Relaxed point defects in Be2GeSiP4 (I-4)

Each is one defect in a periodic cell, named by the atoms that it adds and removes. Nearby atoms may have rearranged, and its site needn't be the most stable one. Unless it was free, the lattice is the bulk crystal's, which may come from another functional.

One interstitial P atom (Be12Ge6P25Si6, charge -3), loosely relaxed in r2SCAN:
49
Lattice="2.5759 -7.7277 -5.1481 2.5759 7.7277 -5.1481 7.7277 -2.5759 5.1481" pbc="T T T"
Be 5.258 -2.464 -7.739
P 6.604 -1.344 -6.485
P 3.83 1.406 -6.461
P 4.305 -3.367 -5.936
Be 7.793 -2.583 -5.177
Ge 5.127 -0.037 -5.16
Be 7.716 2.573 -5.159
Ge 5.1 5.13 -5.165
Ge 5.319 -5.162 -5.042
Be 2.641 -2.479 -4.98
P 11.775 -3.663 -3.917
P 6.536 1.328 -3.856
P 3.818 -6.443 -3.814
P 6.682 -3.799 -3.755
P 8.912 -1.328 -3.8
P 3.725 3.812 -3.817
P 3.724 -1.21 -3.668
Si 5.22 -7.697 -2.576
Be 7.77 -5.211 -2.58
Be 2.58 -5.15 -2.576
Si 5.143 -2.567 -2.59
Si 10.346 -2.572 -2.602
Be 7.728 -0.003 -2.598
Be 2.463 0.078 -2.576
Si 5.138 2.576 -2.599
Si 10.287 2.555 -2.595
Be 7.697 5.107 -2.619
P 10.848 -6.058 -2.499
P 8.999 -9.151 -1.372
P 9.201 -4.119 -1.402
P 6.399 -1.201 -1.351
P 3.811 1.222 -1.417
P 6.425 -6.296 -1.312
P 3.896 -3.947 -1.329
P 1.225 -1.189 -1.333
P 9.079 1.17 -1.34
P 6.411 3.936 -1.331
Ge 7.763 -2.674 -0.16
Be 4.985 -0.066 -0.213
Be 0.043 0.11 -0.079
Ge 7.724 -7.739 -0.02
Be 10.293 -0.01 -0.027
Ge 7.739 2.506 0.066
P 5.991 1.168 1.133
P 9.045 -1.31 1.195
P 3.952 -1.249 1.249
P 9.138 -6.394 1.296
P 6.351 -3.907 1.285
Si 7.387 -0.204 2.226

One interstitial P atom (Be12Ge6P25Si6, charge +2, atomic moments summing to 0.5 μB), loosely relaxed in r2SCAN:
49
Lattice="2.5759 -7.7277 -5.1481 2.5759 7.7277 -5.1481 7.7277 -2.5759 5.1481" pbc="T T T"
Be 5.099 -2.305 -7.607
P 3.887 1.358 -6.517
P 3.778 -3.831 -6.4
P 6.518 -1.35 -6.407
Ge 5.184 -5.183 -5.113
Be 7.74 -2.589 -5.135
Ge 5.159 0.015 -5.123
Ge 10.255 0.018 -5.14
P 3.953 3.772 -3.86
P 3.761 -6.474 -3.842
P 6.534 -3.813 -3.84
P 11.654 -3.754 -3.849
P 3.76 -1.306 -3.842
P 8.888 -1.304 -3.827
P 6.563 1.329 -3.838
P 1.894 3.572 -3.499
Si 5.152 -7.709 -2.581
Be 2.585 -5.125 -2.62
Be 7.699 -5.144 -2.589
Si 5.143 -2.568 -2.59
Si 10.266 -2.543 -2.584
Be 2.585 0.001 -2.582
Be 7.708 -0.01 -2.583
Be 7.69 5.123 -2.599
Si 5.224 2.5 -2.495
P 1.214 -1.155 -1.35
P 9.05 1.202 -1.364
P 8.947 -9.164 -1.273
P 6.392 -6.323 -1.321
P 3.884 -3.953 -1.34
P 9.032 -3.951 -1.344
P 6.381 -1.174 -1.327
P 3.881 1.169 -1.313
P 6.414 3.958 -1.291
Be 10.336 -0.075 -0.198
Ge 7.673 -2.596 -0.065
Ge 2.609 -2.476 -0.103
Be 10.298 -10.278 -0.016
Be 5.135 -5.132 -0.025
Be 10.254 -5.069 0.007
Be 5.134 -0.012 -0.007
Ge 7.739 2.562 0.013
P 9.113 -6.401 1.278
P 6.325 -3.894 1.296
P 9.067 -1.288 1.335
P 3.947 -1.25 1.315
P 6.299 1.262 1.308
Si 7.729 -5.142 2.526
Si 7.553 -0.064 2.614

One interstitial Be atom (Be13Ge6P24Si6, charge +2), relaxed in r2SCAN:
49
Lattice="2.5759 -7.7277 -5.1481 2.5759 7.7277 -5.1481 7.7277 -2.5759 5.1481" pbc="T T T"
Be 5.166 -2.598 -7.726
P 6.453 -1.377 -6.467
P 3.851 1.418 -6.462
P 3.854 -3.841 -6.439
Be 7.71 -2.564 -5.168
Ge 5.153 0.012 -5.152
Ge 5.219 -5.204 -5.078
Be 2.585 -2.567 -5.141
P 8.887 -1.286 -3.862
P 3.762 -6.477 -3.815
P 6.56 -3.809 -3.829
P 11.61 -3.836 -3.814
P 3.788 -1.327 -3.842
P 6.528 1.338 -3.848
P 3.76 3.834 -3.85
Si 5.159 -7.731 -2.569
Be 10.313 -5.153 -2.553
Be 2.585 -5.126 -2.588
Be 7.724 -5.131 -2.57
Si 5.155 -2.576 -2.56
Si 10.27 -2.462 -2.573
Be 2.585 -0.031 -2.573
Be 7.71 0.022 -2.596
Si 5.139 2.58 -2.594
P 9.028 -9.147 -1.297
P 6.424 -6.34 -1.317
P 3.903 -3.962 -1.315
P 9.041 -3.882 -1.302
P 1.261 -1.196 -1.306
P 6.416 -1.173 -1.311
P 3.902 1.19 -1.322
P 9.067 1.172 -1.348
P 6.373 3.982 -1.337
Ge 7.727 2.578 -0.131
Ge 7.731 -7.717 -0.006
Be 5.154 -5.154 -0.018
Ge 2.584 -2.582 -0.009
Be 0.042 0.011 -0.018
Be 5.117 -0.022 -0.018
Be 10.305 0.009 -0.016
Ge 7.662 -2.542 0.064
P 9.119 -6.395 1.291
P 6.33 -3.92 1.326
P 3.957 -1.254 1.314
P 9.153 -1.282 1.299
P 6.426 1.261 1.343
Si 7.747 -5.151 2.567
Be 5.142 -2.579 2.558
Si 7.768 -0.108 2.595

One interstitial Si atom (Be12Ge6P24Si7, charge +4), loosely relaxed in r2SCAN:
49
Lattice="2.5759 -7.7277 -5.1481 2.5759 7.7277 -5.1481 7.7277 -2.5759 5.1481" pbc="T T T"
Be 5.233 -2.605 -7.736
Si 7.74 -0.011 -7.713
P 6.445 -1.362 -6.459
P 3.863 1.447 -6.455
P 3.867 -3.891 -6.442
Be 7.706 -2.551 -5.18
Be 2.592 -2.563 -5.086
Ge 5.149 0.025 -5.148
Ge 5.285 -5.258 -4.999
P 8.862 -1.252 -3.88
P 6.518 1.345 -3.851
P 3.755 3.826 -3.872
P 3.76 -6.479 -3.792
P 6.573 -3.783 -3.83
P 11.558 -3.812 -3.822
P 3.803 -1.327 -3.841
Be 2.595 -5.108 -2.583
Be 7.67 -5.123 -2.566
Si 5.15 -2.581 -2.551
Si 10.251 -2.362 -2.575
Be 2.586 -0.056 -2.571
Be 7.697 0.041 -2.607
Si 5.132 2.586 -2.612
Be 7.713 5.146 -2.59
Si 10.326 -5.144 -2.492
P 9.079 1.16 -1.373
P 6.345 3.995 -1.355
P 9.013 -9.178 -1.276
P 6.422 -6.345 -1.312
P 3.912 -3.967 -1.313
P 9.034 -3.829 -1.307
P 1.277 -1.217 -1.306
P 6.424 -1.167 -1.321
P 3.894 1.197 -1.336
Ge 7.727 2.583 -0.228
Be 5.046 -0.084 -0.075
Be 0.127 0.049 -0.065
Ge 7.733 -7.71 -0.009
Be 5.145 -5.162 -0.022
Ge 2.597 -2.597 -0.009
Be 10.292 0.012 -0.024
Ge 7.58 -2.508 0.141
P 9.12 -6.401 1.287
P 6.306 -3.947 1.341
P 3.957 -1.262 1.323
P 9.175 -1.312 1.291
P 6.482 1.254 1.355
Si 7.756 -5.151 2.56
Si 7.784 -0.201 2.608

One interstitial Si atom (Be12Ge6P24Si7, charge +2), loosely relaxed in r2SCAN:
49
Lattice="2.5759 -7.7277 -5.1481 2.5759 7.7277 -5.1481 7.7277 -2.5759 5.1481" pbc="T T T"
Be 5.166 -2.55 -7.725
Si 7.67 0.076 -7.652
Be 5.126 2.587 -7.73
P 3.833 1.396 -6.456
P 3.875 -3.723 -6.421
P 6.461 -1.374 -6.443
Be 2.591 2.592 -5.159
Ge 5.112 5.116 -5.204
Be 2.578 7.715 -5.153
Ge 5.151 -5.124 -5.115
Be 2.601 -2.576 -5.132
Be 7.7 -2.544 -5.116
Ge 5.143 0.013 -5.141
Ge 10.259 0.032 -5.093
Be 7.693 2.592 -5.148
P 3.743 -6.453 -3.835
P 6.542 -3.809 -3.81
P 11.708 -3.822 -3.843
P 3.772 -1.306 -3.82
P 8.901 -1.32 -3.801
P 6.528 1.336 -3.827
P 3.763 3.85 -3.826
Be 7.705 -5.136 -2.566
Si 5.133 -2.582 -2.574
Si 10.335 -2.562 -2.589
Be 2.573 -0.01 -2.591
Be 7.738 0.043 -2.579
Si 5.146 2.59 -2.589
Si 10.316 2.581 -2.551
Be 7.62 5.061 -2.46
P 9.14 -4.033 -1.38
P 3.838 1.246 -1.354
P 9.021 -9.064 -1.272
P 6.404 -6.305 -1.283
P 3.887 -3.967 -1.321
P 1.256 -1.163 -1.321
P 6.446 -1.216 -1.312
P 9.054 1.198 -1.312
P 6.341 3.931 -1.242
Ge 7.873 -2.658 -0.072
Be 5.08 0.126 -0.101
Ge 7.76 2.586 -0.008
P 9.106 -6.38 1.314
P 6.358 -3.898 1.302
Si 6.154 -1.282 1.291
P 3.839 -1.214 1.315
P 9.158 -1.25 1.309
P 6.359 1.295 1.344
Si 7.803 0.034 2.62

One interstitial Si atom (Be12Ge6P24Si7, charge +3, atomic moments summing to 0.5 μB), loosely relaxed in r2SCAN:
49
Lattice="2.5759 -7.7277 -5.1481 2.5759 7.7277 -5.1481 7.7277 -2.5759 5.1481" pbc="T T T"
Be 5.233 -2.593 -7.727
Si 7.738 -0.014 -7.707
P 3.865 -3.865 -6.424
P 6.461 -1.375 -6.449
P 3.861 1.438 -6.447
Be 7.71 -2.568 -5.158
Be 2.586 -2.564 -5.087
Ge 5.153 0.014 -5.146
Ge 5.268 -5.26 -5.034
P 8.878 -1.271 -3.866
P 6.527 1.342 -3.853
P 3.76 3.829 -3.86
P 3.764 -6.491 -3.797
P 6.567 -3.808 -3.822
P 11.619 -3.795 -3.848
P 3.795 -1.323 -3.837
Be 2.597 -5.123 -2.582
Be 7.668 -5.137 -2.56
Si 5.154 -2.577 -2.559
Si 10.269 -2.399 -2.565
Be 2.583 -0.04 -2.579
Be 7.702 0.033 -2.605
Si 5.134 2.575 -2.607
Be 7.707 5.147 -2.59
Si 10.325 -5.145 -2.541
P 9.082 1.165 -1.372
P 6.346 3.996 -1.356
P 9.013 -9.166 -1.285
P 6.413 -6.343 -1.307
P 3.911 -3.962 -1.316
P 9.032 -3.861 -1.285
P 1.275 -1.207 -1.312
P 6.408 -1.156 -1.322
P 3.905 1.18 -1.336
Ge 7.729 2.585 -0.215
Be 5.078 -0.058 -0.061
Be 0.095 0.043 -0.063
Ge 7.731 -7.711 -0.005
Be 5.148 -5.151 -0.016
Ge 2.595 -2.588 -0.011
Be 10.292 0.014 -0.012
Ge 7.598 -2.502 0.1
P 9.121 -6.403 1.301
P 6.313 -3.927 1.338
P 3.958 -1.254 1.315
P 9.148 -1.29 1.297
P 6.427 1.234 1.323
Si 7.753 -5.143 2.558
Si 7.764 -0.163 2.609

One interstitial Si atom (Be12Ge6P24Si7, charge +1, atomic moments summing to 0.4 μB), loosely relaxed in r2SCAN:
49
Lattice="2.5759 -7.7277 -5.1481 2.5759 7.7277 -5.1481 7.7277 -2.5759 5.1481" pbc="T T T"
Be 5.16 -2.549 -7.724
Si 7.677 0.094 -7.658
P 3.836 1.398 -6.456
P 3.859 -3.734 -6.439
P 6.46 -1.363 -6.445
Be 2.599 -2.575 -5.15
Be 2.587 2.589 -5.156
Ge 5.145 -5.123 -5.126
Be 7.696 -2.539 -5.119
Ge 5.14 0.02 -5.133
Ge 10.287 0.011 -5.09
Be 7.722 2.572 -5.148
Be 2.592 7.71 -5.139
P 3.753 -6.45 -3.833
P 6.547 -3.82 -3.813
P 11.712 -3.809 -3.838
P 3.768 -1.313 -3.828
P 8.903 -1.32 -3.8
P 6.539 1.333 -3.827
P 3.764 3.858 -3.835
Be 2.571 -5.148 -2.576
Be 7.721 -5.143 -2.567
Si 5.141 -2.579 -2.581
Si 10.329 -2.566 -2.576
Be 2.568 -0.016 -2.596
Be 7.741 0.036 -2.569
Si 5.147 2.594 -2.603
Si 10.323 2.552 -2.563
Be 7.682 4.989 -2.457
P 9.11 -4.004 -1.352
P 3.836 1.251 -1.374
P 9.036 -9.092 -1.257
P 6.431 -6.319 -1.284
P 3.913 -3.975 -1.315
P 1.253 -1.176 -1.323
P 6.422 -1.2 -1.319
P 9.049 1.203 -1.301
P 6.334 3.956 -1.263
Be 5.091 0.16 -0.157
Ge 2.555 -2.606 -0.058
Ge 7.808 -2.622 -0.027
Ge 7.75 2.613 -0.004
P 9.139 -6.399 1.315
P 6.363 -3.934 1.323
P 9.162 -1.257 1.31
P 3.847 -1.181 1.317
P 6.346 1.276 1.327
Si 6.019 -1.194 1.361
Si 7.776 0.009 2.589

One interstitial Ge atom (Be12Ge7P24Si6, charge +2), loosely relaxed in r2SCAN:
49
Lattice="2.5759 -7.7277 -5.1481 2.5759 7.7277 -5.1481 7.7277 -2.5759 5.1481" pbc="T T T"
Be 5.173 -2.545 -7.722
Si 7.664 0.075 -7.653
Be 5.123 2.591 -7.724
P 3.827 1.398 -6.452
P 3.897 -3.708 -6.399
P 6.46 -1.37 -6.437
Be 2.579 2.588 -5.154
Be 7.686 2.581 -5.159
Ge 5.097 5.117 -5.204
Ge 5.16 -5.134 -5.108
Be 2.601 -2.576 -5.124
Be 7.701 -2.543 -5.114
Ge 5.136 0.012 -5.14
Ge 10.259 0.038 -5.092
P 3.741 -6.445 -3.825
P 6.54 -3.808 -3.811
P 11.718 -3.818 -3.842
P 3.763 -1.303 -3.819
P 8.908 -1.319 -3.805
P 6.523 1.335 -3.832
P 3.753 3.847 -3.828
Be 7.701 -5.132 -2.567
Si 5.124 -2.586 -2.582
Si 10.342 -2.561 -2.594
Be 2.561 -0.009 -2.59
Be 7.744 0.046 -2.592
Si 5.142 2.592 -2.594
Si 10.318 2.576 -2.548
Be 7.61 5.055 -2.448
P 9.154 -4.045 -1.392
P 6.454 -1.221 -1.358
P 3.834 1.245 -1.366
P 6.404 -6.308 -1.289
P 3.882 -3.961 -1.318
P 1.248 -1.162 -1.321
P 9.052 1.196 -1.312
P 9.037 -9.061 -1.236
P 6.336 3.926 -1.238
Ge 7.881 -2.686 -0.105
Be 5.071 0.135 -0.109
Be 0.015 -0.007 0.009
Ge 7.77 2.594 -0.008
P 9.107 -6.382 1.32
P 6.359 -3.94 1.292
Ge 6.195 -1.303 1.279
P 9.143 -1.252 1.312
P 3.795 -1.21 1.305
P 6.372 1.324 1.348
Si 7.819 0.069 2.658

One interstitial Ge atom (Be12Ge7P24Si6, charge +1, atomic moments summing to 0.4 μB), loosely relaxed in r2SCAN:
49
Lattice="2.5759 -7.7277 -5.1481 2.5759 7.7277 -5.1481 7.7277 -2.5759 5.1481" pbc="T T T"
Be 5.165 -2.549 -7.717
Si 7.667 0.1 -7.651
Be 5.144 2.589 -7.713
P 3.831 1.401 -6.45
P 3.871 -3.733 -6.431
P 6.457 -1.36 -6.437
Ge 5.15 -5.134 -5.119
Be 2.616 -2.585 -5.142
Be 7.692 -2.537 -5.113
Ge 5.137 0.023 -5.132
Ge 10.287 0.027 -5.083
Be 7.714 2.568 -5.149
P 3.748 -6.439 -3.817
P 6.54 -3.817 -3.811
P 11.727 -3.809 -3.841
P 3.765 -1.311 -3.829
P 8.911 -1.318 -3.8
P 6.537 1.333 -3.825
P 3.756 3.859 -3.834
Be 7.72 -5.133 -2.571
Si 5.133 -2.582 -2.582
Si 10.346 -2.568 -2.584
Be 2.559 -0.013 -2.603
Be 7.746 0.039 -2.573
Si 5.137 2.592 -2.606
Si 10.326 2.555 -2.558
Be 7.652 4.997 -2.441
P 9.159 -4.04 -1.377
P 3.832 1.246 -1.379
P 6.431 -6.312 -1.285
P 3.909 -3.966 -1.305
P 1.25 -1.167 -1.325
P 6.431 -1.208 -1.343
P 9.042 1.209 -1.298
P 6.317 3.95 -1.26
P 9.042 -9.092 -1.219
Ge 7.841 -2.69 -0.088
Ge 2.542 -2.595 -0.054
Be 5.072 0.175 -0.139
Be 0.027 -0.009 0.019
Be 10.3 0.01 -0.001
Ge 7.754 2.633 -0.007
P 9.143 -6.392 1.324
P 6.356 -3.957 1.324
Ge 6.095 -1.279 1.296
P 9.135 -1.264 1.301
P 3.8 -1.174 1.313
P 6.364 1.328 1.319
Si 7.763 0.04 2.612

P in place of one Be atom (Be11Ge6P25Si6, charge +3), relaxed in r2SCAN:
48
Lattice="2.5759 -7.7277 -5.1481 2.5759 7.7277 -5.1481 7.7277 -2.5759 5.1481" pbc="T T T"
Be 5.212 -2.587 -7.723
Si 7.75 -0.062 -7.676
Be 5.084 2.598 -7.715
P 3.827 -3.731 -6.466
P 6.453 -1.393 -6.437
P 3.834 1.392 -6.449
Ge 5.202 -5.101 -5.222
Be 7.713 -2.597 -5.151
Be 7.712 2.564 -5.164
P 2.574 -7.719 -5.145
Ge 5.135 0.001 -5.13
Ge 10.246 0.032 -5.082
Ge 5.198 5.096 -5.091
P 3.806 -6.425 -3.809
P 11.649 -3.868 -3.813
P 6.523 -3.834 -3.819
P 3.744 -1.327 -3.82
P 8.887 -1.335 -3.83
P 6.537 1.318 -3.848
P 3.764 3.811 -3.832
Be 7.731 -5.147 -2.586
Si 5.145 -2.564 -2.57
Be 7.698 -0.005 -2.586
Be 2.592 0.06 -2.595
Si 5.164 2.561 -2.587
Si 10.232 2.553 -2.605
Be 7.715 5.083 -2.589
Si 10.271 -2.519 -2.537
P 9.015 -9.074 -1.34
P 6.412 -6.336 -1.332
P 3.892 -3.972 -1.34
P 9.05 -3.969 -1.328
P 1.295 -1.215 -1.334
P 6.4 -1.187 -1.311
P 3.912 1.185 -1.318
P 9.045 1.161 -1.325
P 6.392 3.956 -1.31
Ge 7.694 2.525 -0.069
Be 10.295 -5.128 -0.009
Ge 7.73 -2.569 -0.025
Be 5.166 0.004 -0.008
Be 10.307 0.005 -0.013
P 9.111 -6.376 1.309
P 6.338 -3.895 1.282
P 9.121 -1.254 1.289
P 3.989 -1.247 1.324
P 6.344 1.253 1.332
Si 7.799 0.032 2.534

P in place of one Be atom (Be11Ge6P25Si6, charge +1), relaxed in r2SCAN:
48
Lattice="2.5759 -7.7277 -5.1481 2.5759 7.7277 -5.1481 7.7277 -2.5759 5.1481" pbc="T T T"
Be 5.143 -2.59 -7.699
P 6.504 -1.421 -6.463
P 3.823 -3.781 -6.419
P 3.828 1.357 -6.403
Ge 5.185 -5.175 -5.155
Be 2.591 -2.524 -5.172
Be 7.709 2.542 -5.167
Be 7.74 -2.588 -5.137
Ge 5.225 -0.025 -5.139
Ge 5.093 5.163 -5.143
P 3.957 -6.679 -3.852
P 6.549 -3.849 -3.832
P 11.69 -3.848 -3.825
P 3.774 -1.311 -3.844
P 8.931 -1.302 -3.836
P 6.554 1.327 -3.828
P 3.757 3.825 -3.813
P 2.546 -5.182 -2.723
Si 5.272 -7.831 -2.557
Be 7.741 -5.163 -2.577
Si 5.161 -2.58 -2.622
Si 10.296 -2.585 -2.609
Be 2.567 0.015 -2.598
Be 7.728 -0.002 -2.578
Si 5.158 2.572 -2.565
Si 10.183 2.688 -2.564
Be 7.717 5.149 -2.542
P 9.057 -9.103 -1.267
P 6.419 -6.348 -1.316
P 3.87 -3.971 -1.317
P 9.053 -3.948 -1.314
P 1.234 -1.153 -1.326
P 6.394 -1.203 -1.324
P 3.9 1.172 -1.326
P 9.033 1.21 -1.314
P 6.405 3.951 -1.291
Ge 7.734 -7.691 0.009
Ge 7.705 -2.578 -0.001
Be 5.154 -0.017 -0.01
Be 10.29 0.048 0.001
Ge 7.709 2.558 0.018
Be 10.296 5.129 0.009
P 8.95 -6.146 1.284
P 6.241 -3.837 1.294
P 4.03 -1.329 1.293
P 9.104 -1.245 1.294
P 6.335 1.233 1.327
Si 7.728 -0.005 2.591

P in place of one Be atom (Be11Ge6P25Si6, charge +2, atomic moments summing to 0.4 μB), loosely relaxed in r2SCAN:
48
Lattice="2.5759 -7.7277 -5.1481 2.5759 7.7277 -5.1481 7.7277 -2.5759 5.1481" pbc="T T T"
Be 5.141 -2.581 -7.715
Si 7.814 -0.073 -7.684
P 6.487 -1.413 -6.465
P 3.824 -3.771 -6.447
P 3.825 1.363 -6.415
Ge 5.185 -5.135 -5.172
Be 7.736 -2.59 -5.15
Be 2.609 -2.544 -5.169
Ge 10.297 -0.024 -5.159
Ge 5.223 -0.029 -5.125
Be 7.726 2.529 -5.148
Ge 5.088 5.173 -5.119
P 3.892 -6.605 -3.856
P 6.55 -3.841 -3.833
P 11.688 -3.849 -3.839
P 3.768 -1.311 -3.839
P 8.915 -1.319 -3.834
P 6.544 1.328 -3.82
P 3.755 3.823 -3.813
P 2.566 -5.164 -2.655
Be 7.748 -5.157 -2.579
Si 5.173 -2.565 -2.622
Si 10.294 -2.598 -2.622
Be 2.569 0.013 -2.589
Be 7.722 -0.006 -2.578
Si 5.153 2.576 -2.558
Be 7.715 5.143 -2.568
Si 10.209 2.65 -2.542
P 9.057 -9.115 -1.308
P 6.429 -6.341 -1.307
P 3.889 -3.953 -1.291
P 9.059 -3.95 -1.304
P 1.244 -1.164 -1.318
P 6.392 -1.199 -1.312
P 3.891 1.175 -1.319
P 9.029 1.195 -1.312
P 6.408 3.957 -1.302
Ge 7.719 -2.572 -0.003
Be 5.149 -0.002 -0.009
Be 10.288 0.052 0.006
Ge 7.707 2.562 0.007
Be 10.269 5.134 -0.006
P 8.997 -6.25 1.282
P 6.288 -3.864 1.29
P 3.999 -1.29 1.293
P 9.116 -1.253 1.295
P 6.335 1.243 1.319
Si 7.731 0 2.568

Be in place of one P atom (Be13Ge6P23Si6, charge +1), loosely relaxed in r2SCAN:
48
Lattice="2.5759 -7.7277 -5.1481 2.5759 7.7277 -5.1481 7.7277 -2.5759 5.1481" pbc="T T T"
Be 5.192 -2.558 -7.738
Si 7.68 -0.056 -7.621
Be 4.925 2.815 -7.499
P 3.834 -3.702 -6.532
P 3.872 1.333 -6.457
P 6.487 -1.468 -6.387
Ge 5.041 -5.136 -5.198
Be 7.734 -2.639 -5.109
Ge 5.193 -0.039 -5.115
Ge 10.285 -0.019 -5.131
Be 2.601 2.588 -5.149
Be 7.739 2.56 -5.142
Ge 5.164 5.164 -5.112
Be 4.017 -6.432 -3.771
P 6.498 -3.876 -3.839
P 11.727 -3.801 -3.833
P 3.761 -1.326 -3.836
P 8.915 -1.34 -3.819
P 6.548 1.328 -3.825
P 3.786 3.829 -3.834
Be 7.703 -5.172 -2.585
Si 5.162 -2.574 -2.594
Si 10.303 -2.575 -2.583
Be 2.596 0.025 -2.6
Be 7.725 -0.001 -2.576
Si 5.16 2.577 -2.558
P 9.048 -9.041 -1.355
P 6.415 -6.365 -1.291
P 3.919 -3.956 -1.307
P 9.035 -3.957 -1.337
P 1.296 -1.197 -1.34
P 6.392 -1.179 -1.317
P 3.875 1.214 -1.318
P 9.081 1.179 -1.332
P 6.434 3.966 -1.307
Be 10.055 4.944 -0.283
Be 10.316 -5.126 -0.047
Ge 7.729 -2.559 -0.025
Be 5.129 0.024 -0.019
Ge 7.753 2.562 -0.025
P 9.137 -6.405 1.259
P 6.356 -3.885 1.298
P 3.958 -1.223 1.326
P 9.123 -1.247 1.287
P 6.346 1.268 1.291
Si 7.755 0.043 2.528
Si 7.734 -5.149 2.556
Be 5.155 -2.58 2.566

Be in place of one P atom (Be13Ge6P23Si6, charge +3), loosely relaxed in r2SCAN:
48
Lattice="2.5759 -7.7277 -5.1481 2.5759 7.7277 -5.1481 7.7277 -2.5759 5.1481" pbc="T T T"
Be 5.413 0.018 -7.83
Be 5.187 -2.576 -7.701
Be 4.991 2.839 -7.586
P 3.964 1.287 -6.568
P 3.804 -3.757 -6.455
P 6.508 -1.36 -6.436
Ge 5.262 -5.036 -5.257
Be 7.803 -2.624 -5.153
Be 2.601 2.637 -5.134
Ge 5.199 -0.018 -5.038
P 8.914 -1.294 -3.861
P 6.524 -3.834 -3.81
P 11.67 -3.817 -3.815
P 3.751 -1.317 -3.824
P 6.569 1.368 -3.827
P 3.796 3.861 -3.833
Si 5.138 -7.641 -2.654
Be 7.762 -5.141 -2.581
Si 10.238 -2.572 -2.597
Si 5.153 -2.54 -2.574
Be 2.581 0.037 -2.595
Be 7.725 0.005 -2.591
Si 5.173 2.603 -2.575
P 9.109 1.168 -1.368
P 9.06 -9.058 -1.331
P 6.387 -6.299 -1.347
P 3.916 -3.927 -1.306
P 9.045 -3.943 -1.314
P 1.285 -1.176 -1.327
P 6.415 -1.163 -1.323
P 3.909 1.188 -1.32
P 6.459 3.967 -1.323
Be 10.188 5.05 -0.16
Ge 7.749 2.496 -0.085
Ge 7.707 -7.701 -0.041
Be 5.166 -5.122 -0.018
Be 10.31 -5.114 -0.022
Ge 2.596 -2.537 0.009
Ge 7.731 -2.545 -0.019
Be 5.175 0.02 -0.016
P 9.107 -6.367 1.245
P 6.345 -3.854 1.291
P 3.964 -1.205 1.306
P 9.149 -1.241 1.273
P 6.37 1.277 1.306
Si 7.728 -5.109 2.543
Si 7.765 0.008 2.526
Be 5.171 -2.55 2.561

Be in place of one P atom (Be13Ge6P23Si6, charge -1), loosely relaxed in r2SCAN:
48
Lattice="2.5759 -7.7277 -5.1481 2.5759 7.7277 -5.1481 7.7277 -2.5759 5.1481" pbc="T T T"
Be 5.16 -2.549 -7.742
Si 7.677 0.047 -7.695
Be 4.988 2.696 -7.601
P 3.859 -3.742 -6.486
P 6.503 -1.419 -6.434
P 3.838 1.343 -6.449
Be 2.604 -2.566 -5.179
Be 12.788 -2.541 -5.178
Ge 5.076 -5.188 -5.083
Be 7.742 -2.584 -5.129
Ge 5.189 -0.035 -5.139
Be 3.924 -6.693 -4.033
P 6.552 -3.822 -3.852
P 11.703 -3.812 -3.883
P 3.769 -1.321 -3.825
P 8.942 -1.322 -3.829
P 6.546 1.33 -3.836
P 3.775 3.828 -3.842
Be 7.709 -5.154 -2.577
Si 5.179 -2.585 -2.599
Si 10.318 -2.596 -2.597
Be 2.582 0.017 -2.565
Be 7.736 0.003 -2.581
Si 5.158 2.58 -2.565
P 9.025 -9.116 -1.364
P 6.426 -6.362 -1.289
P 3.912 -3.975 -1.333
P 9.052 -3.959 -1.32
P 6.398 -1.184 -1.312
P 1.244 -1.145 -1.282
P 3.89 1.227 -1.314
P 9.054 1.198 -1.316
P 6.42 3.968 -1.315
Ge 7.746 -7.742 -0.016
Be 5.172 -5.162 -0.004
Ge 2.566 -2.561 -0.002
Ge 7.735 -2.563 -0.01
Be 5.121 0.005 -0.011
Be 10.3 0.002 0.003
Ge 7.713 2.572 0.016
P 9.128 -6.396 1.288
P 6.351 -3.891 1.303
P 3.936 -1.242 1.303
P 9.108 -1.239 1.317
P 6.319 1.242 1.309
Be 5.137 -2.567 2.543
Si 7.745 -5.13 2.588
Si 7.721 0.026 2.583

Be in place of one P atom (Be13Ge6P23Si6, charge +2, atomic moments summing to 0.6 μB), loosely relaxed in r2SCAN:
48
Lattice="2.5759 -7.7277 -5.1481 2.5759 7.7277 -5.1481 7.7277 -2.5759 5.1481" pbc="T T T"
Be 5.43 0.002 -7.773
Be 5.185 -2.572 -7.695
Be 5.021 2.806 -7.617
P 3.961 1.29 -6.555
P 3.847 -3.742 -6.464
P 6.528 -1.39 -6.411
Ge 5.088 -5.212 -5.118
Be 7.783 -2.658 -5.113
Be 2.615 2.632 -5.138
Ge 5.214 -0.031 -5.032
P 8.909 -1.292 -3.857
P 6.501 -3.848 -3.841
P 11.694 -3.781 -3.838
P 3.755 -1.326 -3.83
P 6.561 1.383 -3.82
P 3.802 3.87 -3.838
Si 5.112 -7.649 -2.637
Be 7.735 -5.128 -2.601
Si 10.245 -2.569 -2.607
Si 5.177 -2.549 -2.584
Be 2.608 0.045 -2.599
Be 7.726 0.02 -2.592
Si 5.156 2.607 -2.549
P 9.066 -9.039 -1.352
P 6.386 -6.302 -1.351
P 9.115 1.181 -1.365
P 3.919 -3.925 -1.317
P 9.041 -3.94 -1.329
P 1.294 -1.168 -1.34
P 6.421 -1.16 -1.324
P 3.903 1.211 -1.317
P 6.466 3.981 -1.321
Ge 7.701 -7.706 -0.05
Be 10.322 -5.119 -0.055
Ge 7.751 2.514 -0.079
Be 5.163 -5.123 -0.019
Ge 2.598 -2.536 -0.002
Ge 7.743 -2.535 -0.025
Be 5.166 0.035 -0.037
P 9.113 -6.374 1.233
P 6.354 -3.851 1.285
P 3.953 -1.192 1.296
P 9.15 -1.229 1.276
P 6.371 1.283 1.299
Si 7.741 -5.108 2.537
Si 7.78 0.051 2.538
Be 5.168 -2.537 2.553
Be 7.62 -2.649 4.967
